Relaxed structures from a DFT study of an interstitial N2 molecule in amorphous In-Ga-Zn oxide (In:Ga:Zn = 4:2:3)

They can include metastable forms and reference structures, such as a clean host or a free molecule. Learned potentials proposed many of the starting structures, and made any amorphous part.

A periodic cell (Ga16In32N2O96Zn24), relaxed in r2SCAN:
170
Lattice="13.0016 0 0 0 13.0016 0 0 0 13.0016" pbc="T T T"
In 5.167 1.913 0.209
O 7.857 8.674 0.204
In 7.541 10.739 0.265
O 9.688 6.226 0.628
O 1.446 12.581 0.609
Zn 9.651 4.268 0.66
O 12.386 1.738 0.803
O 4.542 7.924 0.834
O 3.268 2.428 0.86
O 11.149 11.939 0.931
O 5.75 5.049 1.017
Ga 2.228 3.911 1.07
Ga 4.256 9.714 1.179
O 2.888 5.572 1.299
O 12.567 7.16 1.288
O 5.708 10.784 1.45
Zn 12.697 12.92 1.443
Zn 1.472 6.925 1.452
O 10.619 9.374 1.516
Ga 4.516 6.283 1.664
O 6.038 1.004 1.781
In 8.866 7.75 1.848
In 8.067 1.018 1.986
O 8.194 11.748 2.032
Ga 12.543 3.015 2.097
O 8.373 3.231 2.088
O 11.032 4.068 2.107
O 2.89 10.287 2.232
Zn 2.064 12.017 2.349
Zn 5.098 12.438 2.315
Ga 11.951 8.408 2.428
O 1.115 3.815 2.521
Zn 9.977 11.072 2.455
In 6.846 4.505 2.811
O 7.492 6.539 2.856
O 3.4 0.136 3.091
Zn 11.012 5.625 3.332
O 1.941 7.436 3.333
O 9.532 0.903 3.414
O 10.607 7.495 3.37
O 8.591 9.313 3.376
O 12.998 9.516 3.445
O 0.341 12.379 3.357
O 4.778 6.321 3.46
Zn 1.98 9.302 3.571
Zn 3.86 1.962 3.675
In 10.053 2.891 3.744
O 5.402 3.108 3.721
In 7.202 10.782 3.84
O 12.275 2.379 3.862
O 5.642 12.093 4.147
O 10.659 11.191 4.295
O 9.552 4.782 4.412
Ga 12.478 11.027 4.352
O 12.565 5.516 4.488
In 6.418 7.236 4.505
Zn 0.552 0.957 4.559
O 2.147 2.326 4.704
In 0.822 3.909 4.687
O 6.049 9.274 4.705
In 3.199 6.719 4.769
O 6.76 4.861 5.006
In 9.787 8.658 4.951
In 3.659 12.241 5.052
O 2.889 10.224 5.176
In 9.909 12.976 5.301
O 4.496 1.169 5.54
Ga 5.903 3.216 5.502
O 7.977 12.005 5.498
Zn 6.337 0.156 5.715
Ga 8.403 5.258 5.742
O 10.049 2.151 5.788
O 2.181 5.232 5.774
O 8.313 7.169 5.793
In 12.999 6.833 5.918
O 1.825 0.036 6.019
O 12.071 0.357 5.997
O 4.791 7.306 6.035
O 11.493 8.216 6.122
O 12.962 10.703 6.153
O 1.609 7.973 6.427
In 4.819 9.537 6.362
O 6.929 1.914 6.462
In 2.839 1.823 6.668
O 0.071 3.162 6.681
N 10.915 4.755 6.653
Ga 1.822 9.824 6.667
O 9.367 9.754 6.729
Ga 11.653 2.051 6.778
O 4.948 11.673 6.787
O 4.898 3.57 7.006
N 10.686 5.721 7.118
Ga 0.448 12.359 7.097
Zn 3.403 4.728 7.159
O 8.347 4.354 7.317
Zn 8.485 11.385 7.365
O 9.425 0.089 7.501
In 8.738 2.266 7.513
In 8.236 8.23 7.698
In 11.503 9.589 7.679
Zn 5.394 7.09 7.93
O 6.23 9.034 7.87
O 3.288 9.217 7.875
O 0.108 6.093 7.973
O 1.582 11.087 8.006
O 2.398 3.234 8.165
Ga 4.784 12.457 8.437
O 12.917 0.359 8.539
O 3.792 0.997 8.454
O 10.698 2.324 8.454
In 0.585 4.118 8.533
O 3.817 6.149 8.488
In 5.689 2.35 8.586
O 7.137 6.706 8.561
In 1.894 7.349 8.562
O 9.971 8.271 8.949
O 6.336 0.313 8.974
In 10.854 0.219 9.133
O 12.85 8.515 9.091
O 11.047 11.073 9.078
O 8.059 10.637 9.232
In 8.05 5.092 9.35
O 7.619 2.948 9.436
In 11.487 6.825 9.395
Ga 2.622 10.345 9.401
O 10.062 5.36 9.672
O 4.389 11.122 9.683
In 6.131 9.846 9.808
Zn 2.923 2.119 9.851
O 4.442 3.37 10.027
Ga 3.676 5.044 10.033
O 1.866 5.427 9.961
Zn 10.702 3.635 10.126
O 12.588 3.604 10.222
O 2.346 8.623 10.231
Zn 7.592 12.415 10.164
Zn 0.674 12.835 10.244
In 9.819 9.901 10.317
O 9.142 0.506 10.44
O 1.728 11.354 10.688
O 5.622 8.291 10.996
O 11.883 0.53 11.132
O 1.632 1.438 11.05
O 12.396 6.58 11.264
In 0.346 8.567 11.292
In 8.222 2.266 11.399
O 7.354 5.688 11.351
O 6.566 11.293 11.472
O 4.394 5.75 11.566
Zn 1.021 5.595 11.726
O 11.038 8.804 11.67
Zn 4.61 11.644 11.715
In 12.892 2.373 11.843
In 3.703 7.893 11.817
O 9.955 3.27 11.94
Zn 7.129 7.492 11.943
O 4.265 0.436 12.106
O 6.429 3.081 12.139
O 9.538 10.992 12.117
Ga 5.941 4.869 12.176
In 10.235 0.031 12.333
O 1.769 7.352 12.486
O 3.592 10.129 12.473
Zn 1.759 10.945 12.582
Zn 2.494 0.921 12.746
O 0.96 3.983 12.733
Zn 11.215 6.923 12.772
O 0.088 10.012 12.774
O 8.474 0.875 12.98
Ga 11.235 10.194 12.973

A periodic cell (Ga16In32N2O96Zn24), relaxed in HSE06:
170
Lattice="13.0016 0 0 0 13.0016 0 0 0 13.0016" pbc="T T T"
In 5.165 1.902 0.21
O 7.84 8.669 0.232
In 7.522 10.721 0.273
O 9.69 6.245 0.645
O 1.454 12.579 0.605
Zn 9.641 4.287 0.676
O 12.41 1.754 0.801
O 3.271 2.447 0.818
O 4.521 7.929 0.828
O 11.154 11.944 0.902
O 5.762 5.069 1.009
Ga 2.22 3.911 1.067
Ga 4.235 9.72 1.166
O 2.885 5.568 1.3
O 12.585 7.204 1.288
Zn 1.486 6.943 1.449
O 5.679 10.799 1.404
Zn 12.701 12.925 1.425
O 10.625 9.388 1.517
Ga 4.512 6.285 1.646
O 6.054 1.011 1.771
In 8.859 7.749 1.861
In 8.072 1.037 1.973
O 8.181 11.736 2.026
Ga 12.543 3.021 2.103
O 8.355 3.254 2.103
O 11.033 4.07 2.119
O 2.877 10.294 2.22
Zn 2.077 12.037 2.347
Zn 5.131 12.439 2.329
Ga 11.945 8.424 2.438
Zn 9.982 11.093 2.438
O 1.126 3.796 2.53
In 6.822 4.512 2.817
O 7.505 6.535 2.878
O 3.422 0.125 3.111
O 2 7.454 3.328
O 9.498 0.933 3.419
Zn 11.032 5.623 3.364
O 4.808 6.308 3.438
O 10.614 7.496 3.37
O 8.606 9.304 3.401
O 0.348 12.387 3.351
O 12.995 9.524 3.455
Zn 1.982 9.315 3.575
Zn 3.852 1.955 3.716
In 10.049 2.901 3.745
O 5.389 3.113 3.741
O 12.269 2.397 3.865
In 7.24 10.782 3.878
O 5.662 12.073 4.157
Ga 12.478 11.043 4.349
O 10.672 11.257 4.266
O 9.581 4.777 4.441
O 12.601 5.535 4.509
In 6.423 7.246 4.499
Zn 0.54 0.956 4.565
O 2.126 2.312 4.734
In 0.823 3.907 4.7
In 3.229 6.675 4.735
O 6.078 9.276 4.727
O 6.772 4.845 5.002
In 9.775 8.605 4.966
In 3.675 12.23 5.059
O 2.896 10.225 5.184
In 9.911 12.996 5.291
Ga 5.917 3.211 5.512
O 8.001 12.007 5.501
O 4.487 1.155 5.557
Zn 6.348 0.15 5.717
Ga 8.403 5.245 5.743
O 10.052 2.146 5.786
O 2.222 5.214 5.751
O 8.307 7.154 5.803
O 1.839 0.01 6.04
O 12.082 0.372 5.995
In 12.992 6.837 5.954
O 4.791 7.306 6.006
O 11.489 8.213 6.13
O 12.946 10.708 6.147
O 6.947 1.907 6.445
In 4.835 9.536 6.366
O 1.583 7.975 6.481
In 2.831 1.788 6.679
O 0.048 3.181 6.69
N 10.905 4.752 6.688
O 9.358 9.722 6.724
Ga 1.839 9.816 6.673
Ga 11.647 2.051 6.782
O 4.963 11.67 6.79
O 4.927 3.562 7.023
N 10.682 5.728 7.117
Ga 0.441 12.343 7.093
Zn 3.411 4.699 7.163
O 8.354 4.342 7.318
Zn 8.524 11.373 7.365
O 9.437 0.091 7.494
In 8.74 2.265 7.505
In 8.226 8.215 7.703
In 11.496 9.58 7.68
Zn 5.389 7.075 7.906
O 6.232 9.018 7.877
O 3.312 9.237 7.862
O 0.103 6.086 7.992
O 1.546 11.05 8.014
O 2.38 3.216 8.145
Ga 4.793 12.461 8.435
O 12.894 0.328 8.535
O 3.794 0.991 8.457
O 10.688 2.313 8.451
In 0.58 4.114 8.534
O 3.807 6.143 8.479
O 7.134 6.679 8.534
In 5.69 2.354 8.602
In 1.887 7.332 8.567
O 6.328 0.329 8.982
O 9.943 8.268 8.958
In 10.842 0.22 9.132
O 12.81 8.505 9.104
O 11.013 11.066 9.056
O 8.05 10.631 9.235
In 8.051 5.09 9.347
O 7.613 2.956 9.441
In 11.464 6.836 9.417
Ga 2.627 10.347 9.393
O 10.058 5.362 9.652
O 4.404 11.118 9.671
Zn 2.917 2.123 9.838
In 6.129 9.844 9.803
O 4.431 3.375 10.012
Ga 3.68 5.052 10.031
O 1.87 5.416 9.953
Zn 10.705 3.646 10.137
O 12.591 3.585 10.216
O 2.332 8.62 10.205
Zn 7.585 12.409 10.161
Zn 0.668 12.842 10.241
In 9.814 9.901 10.31
O 9.132 0.509 10.443
O 1.767 11.387 10.672
O 1.629 1.445 11.048
O 5.616 8.306 10.998
O 11.867 0.544 11.131
O 7.339 5.692 11.339
O 12.387 6.584 11.267
In 0.339 8.55 11.28
In 8.221 2.275 11.402
O 6.573 11.276 11.475
O 4.402 5.755 11.557
Zn 1.016 5.594 11.714
O 11.005 8.797 11.668
Zn 4.617 11.629 11.714
In 12.903 2.374 11.844
In 3.699 7.905 11.808
O 9.916 3.31 11.931
Zn 7.112 7.494 11.953
O 4.278 0.416 12.135
O 6.416 3.069 12.137
O 9.535 10.987 12.105
Ga 5.942 4.862 12.17
In 10.226 0.015 12.315
O 1.774 7.356 12.463
O 3.575 10.115 12.458
Zn 1.746 10.953 12.558
Zn 2.502 0.918 12.733
O 0.949 3.99 12.738
O 0.066 10.027 12.699
Zn 11.216 6.951 12.791
O 8.512 0.907 12.986
Ga 11.221 10.189 12.959
